Relaxed structures from a DFT study of the aqueous cleavage of the B-O bond of [B(OH)F2-OSiH3]⁻ (a cluster model of borosilicate glass) by F⁻; 3 further explicit waters

They can include metastable forms and fragments. Learned potentials proposed many of the starting structures.

The reactants' complex (1 B, 3 F, 10 H, 5 O and 1 Si atoms, charge -2, singlet), relaxed in B3LYP-D4 in a continuum of water:
20
pbc="F F F"
O -1.839 -1.117 1.03
B -1.061 -0.038 1.534
F 0.21 -0.511 2.098
F -1.761 0.57 2.627
O -0.745 0.982 0.525
Si 0.209 2.308 0.681
F -0.734 -2.411 -1.035
O 1.93 0.073 -1.929
O -0.905 -0.029 -2.085
O 1.565 -1.891 0.051
H -1.42 -1.588 0.27
H -0.293 3.219 1.745
H 1.615 1.956 1.004
H 0.18 3.027 -0.615
H 1.939 -0.591 -1.203
H 0.971 0.146 -2.127
H -0.957 0.436 -1.223
H -0.87 -0.982 -1.797
H 1.26 -1.4 0.837
H 0.708 -2.159 -0.389

The products' complex (1 B, 3 F, 10 H, 5 O and 1 Si atoms, charge -2, singlet), relaxed in B3LYP-D4 in a continuum of water:
20
pbc="F F F"
O 0.37 1.607 0.421
B -0.231 1.849 1.688
F -0.221 3.242 1.97
F 0.434 1.168 2.753
O 0.612 -0.957 -0.265
Si 1.972 -1.78 -0.015
F -1.614 1.42 1.736
O -0.611 -0.703 -2.562
O -1.163 1.973 -1.865
O -1.63 -1.367 1.111
H -1.791 -0.456 1.416
H 3.086 -0.918 0.495
H 2.491 -2.434 -1.258
H 1.811 -2.879 0.99
H -0.128 -0.851 -1.687
H -1.387 -1.281 -2.521
H -0.651 1.956 -1.023
H -1.055 1.054 -2.199
H -0.777 -1.277 0.598
H 0.483 0.635 0.217

An intermediate (1 B, 3 F, 10 H, 5 O and 1 Si atoms, charge -2, singlet), relaxed in B3LYP-D4 in a continuum of water:
20
pbc="F F F"
O -0.093 1.153 1.89
B -0.19 -0.127 2.213
F -0.29 -1.132 1.323
F -0.199 -0.513 3.504
O 1.755 -0.048 -1.459
Si 2.74 -0.785 -0.429
F -2.212 0.583 -1.443
O -0.513 -1.328 -2.208
O -0.009 1.668 -0.586
O -3.383 0.276 0.839
H -0.066 1.365 0.872
H 2.45 -2.248 -0.267
H 4.183 -0.712 -0.836
H 2.695 -0.214 0.957
H -1.193 -0.661 -1.942
H 0.348 -0.903 -1.942
H 0.702 1.033 -0.931
H -0.867 1.304 -0.945
H -2.934 0.893 1.434
H -2.924 0.398 -0.043

A reactant or product on its own (1 B, 2 F, 4 H, 2 O and 1 Si atoms, charge -1, singlet), relaxed in B3LYP-D4 in a continuum of water:
10
pbc="F F F"
O 1.207 1.14 -0.076
B 0.463 0.5 0.987
F 0.116 1.437 2.025
F 1.267 -0.514 1.631
O -0.758 -0.089 0.471
Si -1.013 -0.805 -0.977
H 2.064 1.46 0.237
H 0.062 -1.778 -1.314
H -1.102 0.183 -2.085
H -2.305 -1.533 -0.898

A reactant or product on its own (4 H, 1 O and 1 Si atoms, singlet), relaxed in B3LYP-D4 in a continuum of water:
6
pbc="F F F"
O 1.187 0.352 0.331
Si -0.38 0.057 -0.139
H 1.72 -0.392 0.653
H -0.431 -0.914 -1.261
H -1.188 -0.471 0.99
H -0.908 1.369 -0.574
